Relaxed structures from a DFT study of Cl substituting for Al at the coincidence interface of RuAl(110) with Si-terminated 3C-SiC(111)

They can include metastable forms and reference structures, such as a clean host or a free molecule. Learned potentials proposed many of the starting structures, and made any amorphous part.

A periodic cell (Al77C80ClRu78Si80), relaxed in r2SCAN with the first 66 atoms held:
316
Lattice="-8.9482 8.4365 0 -5.9655 -12.6547 0 -0.5415 -0.1772 22.9711" pbc="T T T"
Si -8.289 -10.577 20.204
Si -5.266 -9.76 20.234
Si -10.53 -8.459 20.198
Si -4.512 -6.818 20.2
Si -12.781 -6.377 20.186
Si -9.772 -5.571 20.23
Si -6.78 -4.674 20.187
Si -14.988 -4.277 20.176
Si -3.815 -3.89 20.176
Si -11.979 -3.455 20.225
Si -9.026 -2.583 20.207
Si -6.049 -1.75 20.206
Si -3.044 -0.958 20.249
Si -11.249 -0.465 20.199
Si -8.294 0.38 20.213
Si -5.274 1.254 20.211
Si -10.504 2.497 20.154
Si -7.533 3.328 20.23
Si -9.776 5.386 20.202
Si -7.515 -7.658 20.253
C -7.003 -9.369 20.807
C -9.242 -7.257 20.842
C -3.278 -5.556 20.793
C -11.516 -5.171 20.834
C -8.513 -4.281 20.769
C -5.529 -3.414 20.829
C -2.553 -2.675 20.818
C -10.742 -2.168 20.755
C -12.961 -0.067 20.777
C -10.011 0.809 20.804
C -7.011 1.589 20.839
C -9.258 3.713 20.79
C -6.299 4.602 20.774
C -8.579 6.693 20.828
C -6.235 -6.356 20.936
C -13.73 -3.068 20.883
C -7.768 -1.312 20.882
C -4.812 -0.457 20.858
C -1.851 0.372 20.894
C -4.04 2.533 20.858
Ru -6.372 -0.106 22.499
Ru -6.388 -4.475 22.636
Ru -15.377 -4.432 22.608
Ru -3.488 -0.151 22.619
Ru -9.481 -8.559 22.699
Ru -6.478 -8.618 22.744
Ru -3.326 -4.41 22.695
Ru -9.369 -4.341 22.678
Ru -9.439 -0.077 22.74
Al -11.008 1.851 22.734
Al -10.937 -6.439 22.801
Ru -12.351 -4.352 22.76
Al -4.968 -2.362 22.795
Al -2.024 -2.256 22.817
Al -10.909 -2.214 22.808
Al -7.884 -2.237 22.832
Al -7.847 1.945 22.787
Ru -6.439 4.141 22.818
Al -7.944 6.161 22.79
Al -7.885 -10.7 22.891
Al -7.975 -6.51 22.857
Al -4.991 -6.472 22.894
Al -13.923 -2.303 22.874
Ru -12.575 -0.149 22.872
Al -4.851 2.02 22.853
Ru -9.382 3.953 22.886
Al -7.368 -4.179 1.838
Al -4.389 -4.199 1.836
Ru -5.879 -2.079 1.835
Al -4.415 0.025 1.843
Ru -8.901 2.186 1.819
Ru -8.885 6.328 1.835
Ru -5.903 -10.539 1.91
Al -10.319 -8.403 1.905
Al -7.412 -8.4 1.864
Ru -11.859 -6.296 1.897
Ru -8.897 -6.261 1.89
Ru -5.915 -6.294 1.931
Al -13.359 -4.197 1.901
Al -10.402 -4.164 1.912
Ru -11.872 -2.054 1.893
Ru -8.868 -2.079 1.859
Ru -2.931 -2.059 1.861
Al -10.337 0.025 1.898
Al -7.374 0.034 1.859
Al -1.396 0.006 1.888
Ru -11.866 2.111 1.905
Ru -5.877 2.133 1.853
Ru -2.892 2.105 1.905
Al -4.475 -8.413 1.989
Al -10.452 4.261 1.956
Al -7.351 4.255 1.989
Ru -5.884 0.028 3.948
Al -7.364 -10.526 4.034
Ru -8.86 -8.408 3.988
Ru -5.922 -8.406 4.028
Al -10.372 -6.287 4.005
Al -7.395 -6.279 4.012
Al -4.409 -6.296 4.037
Ru -14.844 -4.199 3.996
Ru -11.879 -4.184 4
Ru -8.883 -4.16 3.976
Ru -5.877 -4.16 3.967
Ru -2.944 -4.184 4.006
Al -13.358 -2.069 4.039
Al -10.376 -2.065 4.002
Al -7.383 -2.064 3.985
Al -4.391 -2.064 3.995
Al -1.426 -2.082 4.002
Ru -11.859 0.045 4.021
Ru -8.89 0.044 3.966
Ru -2.906 0.027 3.987
Al -4.402 2.139 4.001
Al -10.371 2.152 4.014
Al -7.411 2.154 3.974
Ru -8.901 4.251 4.004
Ru -5.878 4.25 3.995
Al -7.405 6.35 3.994
Al -7.386 -4.258 6.021
Al -7.394 0.159 5.965
Al -10.365 -8.402 6.075
Al -7.378 -8.415 6.115
Al -4.404 -8.403 6.123
Ru -11.885 -6.283 6.102
Ru -8.878 -6.304 6.103
Al -13.371 -4.173 6.107
Al -10.37 -4.181 6.062
Al -4.405 -4.188 6.119
Ru -11.847 -2.058 6.14
Ru -2.917 -2.078 6.145
Al -10.369 0.05 6.105
Al -4.401 0.031 6.067
Al -1.419 0.022 6.116
Ru -2.9 2.121 6.104
Ru -5.905 2.157 6.086
Al -10.394 4.269 6.121
Al -7.403 4.255 6.068
Ru -8.886 6.357 6.143
Ru -5.886 -10.515 6.17
Ru -5.891 -6.307 6.153
Ru -8.847 -2.074 6.174
Ru -5.918 -2.096 6.157
Ru -11.865 2.163 6.159
Ru -8.912 2.174 6.152
Cl -7.357 -1.784 7.913
Ru -8.89 -4.199 8.147
Al -4.427 2.16 8.1
Al -7.395 -10.527 8.245
Ru -8.876 -8.417 8.168
Al -10.35 -6.29 8.154
Ru -14.857 -4.208 8.247
Ru -11.851 -4.187 8.175
Ru -5.935 -4.237 8.206
Ru -8.845 0.02 8.21
Ru -5.885 -0.002 8.166
Ru -2.939 0.007 8.241
Al -7.372 2.166 8.231
Ru -8.87 4.283 8.239
Ru -5.929 4.283 8.155
Ru -5.89 -8.37 8.262
Al -7.418 -6.326 8.272
Al -4.432 -6.272 8.311
Ru -2.908 -4.185 8.29
Al -13.32 -2.052 8.279
Al -10.452 -2.05 8.274
Al -4.303 -2.12 8.274
Al -1.42 -2.074 8.325
Ru -11.857 0.116 8.256
Al -10.356 2.171 8.328
Al -7.405 6.39 8.282
Al -10.41 -8.386 10.1
Al -7.439 -8.494 10.196
Al -7.527 -4.266 10.214
Al -4.564 -4.163 10.186
Al -13.257 -4.105 10.191
Al -10.31 -4.075 10.199
Ru -6.112 -2.045 10.173
Al -10.387 0.09 10.246
Al -10.26 4.244 10.229
Al -7.349 4.286 10.205
Al -4.413 -8.42 10.287
Ru -11.822 -6.276 10.35
Ru -8.792 -2.059 10.348
Al -4.442 -0.115 10.277
Al -1.488 0.067 10.257
Al -7.294 0.181 10.256
Ru -5.711 2.119 10.319
Ru -3.005 2.121 10.345
Ru -5.878 -10.528 10.367
Ru -9.052 -6.302 10.38
Ru -11.811 -2.042 10.463
Ru -8.785 2.121 10.533
Ru -11.975 2.258 10.665
Ru -6.082 -6.303 10.841
Ru -2.921 -2.272 10.826
Ru -8.835 6.543 10.78
Si -6.063 -1.709 12.537
Si -10.399 2.403 12.536
Si -8.298 -10.549 12.602
Si -5.364 -9.778 12.589
Si -4.508 -6.84 12.619
Si -12.738 -6.393 12.557
Si -9.757 -5.521 12.579
Si -15.012 -4.203 12.624
Si -12.003 -3.307 12.619
Si -9.058 -2.546 12.632
Si -11.323 -0.593 12.638
Si -5.363 1.318 12.617
Si -7.627 3.24 12.611
Si -10.577 -8.52 12.663
Si -7.594 -7.595 12.656
Si -6.786 -4.651 12.692
Si -3.844 -3.804 12.655
Si -3.122 -0.785 12.699
Si -8.34 0.472 12.67
Si -9.808 5.428 12.673
C -3.277 -5.524 13.143
C -6.287 -6.37 13.214
C -11.514 -5.071 13.199
C -2.589 -2.531 13.21
C -7.787 -1.27 13.246
C -6.354 4.563 13.247
C -8.525 6.712 13.175
C -7.074 -9.288 13.29
C -9.324 -7.225 13.283
C -8.528 -4.249 13.283
C -5.55 -3.393 13.288
C -13.756 -2.998 13.309
C -4.854 -0.411 13.262
C -13.043 -0.085 13.281
C -1.825 0.412 13.29
C -10.082 0.735 13.31
C -4.067 2.493 13.344
C -9.324 3.756 13.308
C -10.739 -2.18 13.411
C -7.066 1.644 13.384
Si -3.299 -5.549 15.111
Si -11.521 -5.1 15.125
Si -6.322 4.583 15.148
Si -8.541 6.699 15.135
Si -7.063 -9.308 15.174
Si -9.298 -7.219 15.178
Si -6.289 -6.382 15.16
Si -8.537 -4.256 15.17
Si -5.558 -3.406 15.165
Si -13.764 -2.995 15.178
Si -2.599 -2.556 15.162
Si -10.764 -2.164 15.235
Si -7.794 -1.29 15.157
Si -4.834 -0.432 15.16
Si -13.025 -0.067 15.165
Si -1.832 0.399 15.177
Si -10.046 0.77 15.179
Si -7.055 1.651 15.218
Si -4.065 2.497 15.207
Si -9.305 3.747 15.173
C -5.037 -5.117 15.739
C -6.551 -11.004 15.799
C -8.781 -8.896 15.829
C -5.801 -8.064 15.798
C -11.038 -6.794 15.768
C -8.026 -5.96 15.776
C -13.266 -4.701 15.764
C -10.269 -3.868 15.82
C -7.284 -2.992 15.788
C -4.316 -2.135 15.779
C -12.514 -1.746 15.817
C -1.331 -1.315 15.761
C -9.514 -0.898 15.826
C -6.549 -0.043 15.825
C -3.563 0.795 15.815
C -11.781 1.21 15.772
C -8.805 2.057 15.802
C -5.804 2.914 15.82
C -11.046 4.178 15.752
C -8.053 5.012 15.774
Si -6.547 -11.003 17.686
Si -8.779 -8.891 17.711
Si -5.792 -8.07 17.701
Si -11.031 -6.798 17.672
Si -8.027 -5.963 17.686
Si -5.043 -5.122 17.653
Si -13.26 -4.695 17.667
Si -10.27 -3.86 17.706
Si -7.286 -2.996 17.68
Si -4.312 -2.152 17.682
Si -12.505 -1.742 17.698
Si -1.33 -1.325 17.68
Si -9.518 -0.89 17.695
Si -6.544 -0.038 17.705
Si -3.562 0.798 17.702
Si -11.769 1.206 17.667
Si -8.785 2.054 17.684
Si -5.798 2.92 17.694
Si -11.035 4.166 17.661
Si -8.044 5.002 17.677
C -8.278 -10.598 18.322
C -5.286 -9.772 18.323
C -10.516 -8.475 18.302
C -7.511 -7.636 18.34
C -4.549 -6.801 18.302
C -12.775 -6.382 18.292
C -9.768 -5.556 18.319
C -6.771 -4.699 18.285
C -15.005 -4.269 18.291
C -3.816 -3.85 18.276
C -12.016 -3.446 18.313
C -9.007 -2.586 18.313
C -6.038 -1.734 18.319
C -3.064 -0.902 18.334
C -11.253 -0.475 18.291
C -8.276 0.367 18.322
C -5.287 1.228 18.325
C -10.525 2.472 18.272
C -7.533 3.308 18.312
C -9.779 5.419 18.288

A slab (Al77C80ClRu78Si80, net moment 16.6 μB), relaxed in r2SCAN with the first 66 atoms held:
316
Lattice="-8.9482 8.4365 0 -5.9655 -12.6547 0 0 0 33.66" pbc="T T F"
Si -3.815 -3.89 14.043
Si -0.074 -0.059 14.044
Si -10.504 2.497 14.022
Si -5.266 -9.76 14.102
Si -7.515 -7.658 14.121
Si -4.512 -6.818 14.068
Si -9.772 -5.571 14.098
Si -6.78 -4.674 14.054
Si -11.979 -3.455 14.092
Si -9.026 -2.583 14.074
Si -6.049 -1.75 14.074
Si -3.044 -0.958 14.117
Si -11.249 -0.465 14.066
Si -8.294 0.38 14.081
Si -5.274 1.254 14.079
Si -2.323 2.077 14.072
Si -7.533 3.328 14.097
Si -4.564 4.195 14.066
Si -9.776 5.386 14.07
Si -6.815 6.277 14.053
C -4.012 -8.504 14.644
C -8.513 -4.281 14.636
C -10.742 -2.168 14.622
C -6.299 4.602 14.642
C -7.003 -9.369 14.675
C -9.242 -7.257 14.709
C -3.278 -5.556 14.661
C -11.516 -5.171 14.701
C -5.529 -3.414 14.696
C -2.553 -2.675 14.686
C -7.768 -1.312 14.749
C -4.812 -0.457 14.726
C -10.011 0.809 14.672
C -7.011 1.589 14.706
C -4.04 2.533 14.726
C -9.258 3.713 14.658
C -8.579 6.693 14.696
C -6.235 -6.356 14.803
C -13.73 -3.068 14.751
C -1.851 0.372 14.762
Ru -6.372 -0.106 16.366
Ru -6.388 -4.475 16.504
Ru -9.369 -4.341 16.546
Ru -3.488 -0.151 16.487
Ru -0.463 -0.214 16.475
Ru -9.481 -8.559 16.567
Ru -6.478 -8.618 16.611
Ru -12.351 -4.352 16.628
Ru -3.326 -4.41 16.563
Ru -9.439 -0.077 16.608
Al -11.008 1.851 16.601
Al -7.975 -6.51 16.725
Al -10.937 -6.439 16.668
Al -4.968 -2.362 16.663
Al -13.923 -2.303 16.742
Al -2.024 -2.256 16.685
Al -10.909 -2.214 16.676
Al -7.884 -2.237 16.699
Ru -12.575 -0.149 16.739
Al -7.847 1.945 16.654
Al -4.851 2.02 16.721
Ru -6.439 4.141 16.685
Al -7.944 6.161 16.658
Al -7.885 -10.7 16.758
Al -4.991 -6.472 16.762
Ru -9.382 3.953 16.754
Cl -4.568 4.207 4.45
Si -5.338 -9.701 6.502
Si -7.56 -7.608 6.518
Si -4.592 -6.764 6.511
Si -9.778 -5.509 6.518
Si -6.807 -4.666 6.522
Si -3.833 -3.812 6.505
Si -9.023 -2.557 6.514
Si -6.062 -1.706 6.512
Si -3.094 -0.866 6.516
Si -11.295 -0.419 6.507
Si -0.131 -0.043 6.513
Si -8.303 0.399 6.507
Si -5.324 1.239 6.514
Si -2.342 2.078 6.514
Si -10.542 2.509 6.501
Si -7.563 3.343 6.508
Si -4.576 4.192 6.527
Si -9.809 5.456 6.514
Si -6.837 6.287 6.514
Si -12.04 -3.394 6.851
C -7.063 -9.307 7.125
C -4.079 -8.464 7.121
C -9.305 -7.207 7.132
C -6.316 -6.357 7.144
C -3.331 -5.513 7.109
C -11.534 -5.097 7.106
C -8.545 -4.249 7.136
C -5.565 -3.402 7.126
C -13.781 -2.98 7.093
C -2.586 -2.558 7.129
C -10.78 -2.133 7.096
C -7.798 -1.293 7.133
C -4.819 -0.448 7.139
C -1.842 0.39 7.143
C -10.038 0.814 7.123
C -7.056 1.655 7.128
C -4.075 2.511 7.128
C -9.294 3.766 7.121
C -6.3 4.606 7.121
C -8.555 6.715 7.135
Si -7.056 -9.307 9.03
Si -4.073 -8.467 9.028
Si -9.287 -7.205 9.036
Si -6.306 -6.364 9.039
Si -3.326 -5.52 9.012
Si -8.535 -4.254 9.041
Si -5.557 -3.409 9.027
Si -2.583 -2.568 9.028
Si -7.788 -1.298 9.032
Si -4.815 -0.455 9.036
Si -1.839 0.384 9.039
Si -10.035 0.813 9.023
Si -7.051 1.653 9.027
Si -4.067 2.498 9.035
Si -9.293 3.756 9.021
Si -6.312 4.6 9.027
Si -8.555 6.705 9.038
Si -11.528 -5.101 9.067
Si -13.776 -2.983 9.06
Si -10.773 -2.138 9.063
C -6.555 -11.004 9.648
C -11.028 -6.79 9.648
C -5.056 -5.104 9.64
C -13.27 -4.681 9.648
C -2.077 -4.262 9.636
C -12.514 -1.73 9.646
C -9.524 -0.883 9.639
C -11.771 1.224 9.634
C -8.784 2.065 9.642
C -5.801 2.912 9.647
C -8.042 5.013 9.645
C -8.782 -8.896 9.66
C -5.802 -8.06 9.658
C -8.043 -5.948 9.659
C -10.274 -3.838 9.661
C -7.288 -2.992 9.652
C -4.312 -2.146 9.655
C -1.337 -1.308 9.66
C -6.545 -0.037 9.658
C -3.566 0.804 9.661
Si -5.048 -5.112 11.534
Si -2.075 -4.269 11.533
Si -9.524 -0.885 11.546
Si -11.764 1.212 11.535
Si -8.777 2.057 11.541
Si -5.797 2.916 11.546
Si -8.043 5.001 11.549
Si -6.544 -11.003 11.556
Si -8.778 -8.89 11.565
Si -5.79 -8.067 11.565
Si -11.029 -6.793 11.555
Si -8.033 -5.956 11.563
Si -13.264 -4.684 11.553
Si -10.27 -3.842 11.576
Si -7.284 -2.996 11.551
Si -4.31 -2.156 11.553
Si -12.502 -1.734 11.561
Si -1.335 -1.32 11.559
Si -6.543 -0.034 11.559
Si -3.561 0.801 11.563
C -3.81 -3.849 12.146
C -11.251 -0.473 12.144
C -10.515 2.471 12.134
C -5.283 -9.77 12.176
C -7.514 -7.635 12.196
C -4.548 -6.798 12.164
C -9.774 -5.544 12.182
C -6.777 -4.696 12.159
C -12.014 -3.436 12.172
C -9.008 -2.576 12.166
C -6.039 -1.73 12.176
C -3.068 -0.897 12.2
C -0.092 -0.045 12.161
C -8.276 0.367 12.167
C -5.286 1.23 12.178
C -2.311 2.06 12.175
C -7.527 3.307 12.17
C -4.55 4.178 12.154
C -9.774 5.423 12.159
C -6.809 6.278 12.154
Ru -6.446 -10.723 18.742
Al -7.959 -8.584 18.709
Ru -12.398 -6.48 18.735
Ru -3.459 -6.506 18.74
Ru -9.44 -6.446 18.725
Al -13.894 -4.379 18.743
Al -7.914 -4.36 18.679
Al -4.935 -4.378 18.678
Ru -9.409 -2.262 18.697
Ru -6.423 -2.258 18.672
Ru -12.41 -2.237 18.726
Ru -3.475 -2.239 18.698
Al -10.873 -0.158 18.744
Al -4.963 -0.153 18.698
Al -1.945 -0.173 18.729
Al -7.913 -0.148 18.704
Ru -3.438 1.927 18.738
Ru -9.439 1.999 18.666
Ru -6.42 1.954 18.691
Ru -9.424 6.146 18.675
Al -5.023 -8.596 18.829
Ru -6.461 -6.478 18.764
Al -10.94 -4.347 18.762
Al -10.987 4.078 18.795
Al -7.884 4.071 18.836
Al -4.9 4.067 18.756
Al -7.924 -10.717 20.847
Al -10.912 -6.478 20.845
Al -7.944 -6.468 20.844
Ru -9.415 -4.361 20.835
Ru -6.436 -4.36 20.812
Ru -3.486 -4.37 20.844
Al -13.897 -2.262 20.848
Al -10.908 -2.258 20.831
Al -7.924 -2.254 20.82
Al -4.956 -2.252 20.827
Al -1.974 -2.266 20.821
Ru -3.459 -0.159 20.835
Ru -0.471 -0.167 20.835
Ru -9.415 -0.142 20.823
Ru -6.441 -0.147 20.814
Al -10.911 1.961 20.833
Al -7.943 1.963 20.804
Al -4.945 1.954 20.837
Al -7.936 6.164 20.821
Ru -9.407 -8.59 20.853
Ru -6.477 -8.595 20.879
Al -4.952 -6.488 20.857
Ru -12.412 -4.375 20.853
Ru -12.402 -0.148 20.857
Ru -9.431 4.065 20.858
Ru -6.418 4.059 20.87
Ru -12.427 -6.493 22.941
Ru -9.407 -6.489 22.947
Al -10.91 -4.374 22.938
Al -7.922 -4.367 22.939
Ru -9.423 -2.262 22.95
Al -10.907 -0.152 22.944
Al -7.935 -0.151 22.935
Al -1.965 -0.157 22.946
Al -4.952 -0.148 22.93
Ru -9.426 1.96 22.946
Ru -6.46 1.968 22.932
Ru -3.442 1.967 22.942
Ru -9.428 6.169 22.944
Ru -6.439 -10.701 22.958
Al -7.956 -8.59 23.015
Al -4.954 -8.591 22.958
Ru -6.442 -6.483 22.957
Ru -3.456 -6.48 22.965
Al -13.906 -4.373 22.955
Al -4.963 -4.371 22.951
Ru -12.402 -2.264 22.959
Ru -6.44 -2.256 22.95
Ru -3.464 -2.262 22.952
Al -10.921 4.066 22.952
Al -7.918 4.064 22.984
Al -4.941 4.067 22.985
Al -10.92 -6.432 24.921
Al -4.952 1.909 24.916
Al -7.905 -6.47 25.048
Ru -12.407 -4.371 25.045
Ru -9.42 -4.373 25.043
Ru -3.457 -4.373 25.038
Al -7.932 -2.261 25.046
Ru -9.425 -0.16 25.045
Ru -6.444 -0.151 25.039
Ru -3.46 -0.152 25.043
Ru -12.408 -0.149 25.04
Al -7.959 1.946 25.037
Al -7.96 6.183 25.045
Al -7.908 -10.706 25.051
Ru -6.452 -8.59 25.064
Al -4.957 -6.478 25.074
Ru -6.442 -4.362 25.052
Al -13.899 -2.26 25.063
Al -10.917 -2.259 25.069
Al -4.947 -2.266 25.066
Al -1.968 -2.264 25.054
Ru -0.479 -0.154 25.058
Al -10.908 1.956 25.071
Ru -9.412 4.066 25.054
Ru -6.397 4.065 25.242
Ru -9.475 -8.587 25.252
Ru -12.275 -6.592 27.039
Ru -9.557 -6.606 27.038
Ru -6.316 2.076 27.031
Ru -3.594 2.069 27.04
Al -4.944 -8.58 27.128
Al -13.847 -4.43 27.13
Al -7.983 -4.426 27.125
Al -4.939 -4.363 27.134
Al -10.904 -4.318 27.103
Al -10.922 -0.162 27.132
Al -4.963 -0.206 27.102
Al -7.884 -0.102 27.117
Al -2.02 -0.092 27.13
Al -10.919 4.058 27.12
Ru -6.417 -10.727 27.164
Al -7.816 -8.608 27.23
Ru -6.446 -6.467 27.171
Ru -3.456 -6.481 27.161
Ru -12.427 -2.265 27.163
Ru -6.474 -2.286 27.152
Ru -3.439 -2.258 27.16
Ru -9.39 -2.24 27.152
Ru -9.416 1.946 27.161
Al -8.051 4.087 27.22
Ru -9.452 6.207 27.157
